Relaxed surfaces of MgCN2Be4 (R-3m)

Miller indices refer to the conventional cell with roughly a = 3.0 Å, c = 22.5 Å. A slab's termination, or an adsorbate's site, needn't be the most stable one. Unless it was free, the lattice is the bulk crystal's, which may come from another functional.

A (10-14) slab (20 Be, 5 C, 5 Mg and 10 N atoms), relaxed in r2SCAN:
40
Lattice="2.9823 0 0 0 8.3016 0 0 0 25.2936" pbc="T T F"
Be 0 3.775 7.385
Be 1.491 1.056 7.52
N 1.491 4.53 7.73
C 0 2.003 7.881
Mg 0 6.243 7.91
N 1.491 7.812 8.186
Be 1.491 2.878 8.456
Be 0 0.272 8.736
Be 1.491 4.814 9.509
Be 0 2.146 9.792
N 0 5.6 10.087
C 1.491 3.073 10.288
Mg 1.491 7.236 10.296
N 0 0.566 10.52
Be 0 4.003 10.816
Be 1.491 1.352 11.097
Be 0 5.876 11.854
Be 1.491 3.226 12.125
N 1.491 6.671 12.436
Mg 0 0 12.647
C 0 4.151 12.647
N 1.491 1.631 12.858
Be 1.491 5.076 13.168
Be 0 2.425 13.44
Be 1.491 6.95 14.196
Be 0 4.299 14.478
N 0 7.735 14.774
Mg 1.491 1.066 14.998
C 1.491 5.228 15.006
N 0 2.702 15.207
Be 0 6.156 15.502
Be 1.491 3.488 15.784
Be 0 8.029 16.558
Be 1.491 5.423 16.838
N 1.491 0.49 17.108
Mg 0 2.058 17.383
C 0 6.298 17.413
N 1.491 3.772 17.563
Be 1.491 7.246 17.774
Be 0 4.526 17.909

A (0001) slab (8 Be, 2 C, 2 Mg and 4 N atoms), relaxed in r2SCAN with the first 6 atoms held:
16
Lattice="2.9823 0 0 -1.4911 2.5827 0 0 0 28.1526" pbc="T T F"
Mg 0 0 11.559
N 0 1.722 12.954
Be 1.491 0.861 13.439
Be 0 1.722 14.714
C 1.491 0.861 15.335
Be 0 0 15.957
Be 0 0 7.267
C 0 1.722 7.754
Be 1.491 0.861 8.381
Be 0 1.722 9.687
N 1.491 0.861 10.161
Be 1.491 0.861 17.234
N 0 0 17.716
Mg 0 1.722 19.117
N 1.491 0.861 20.567
Be 0 0 20.905
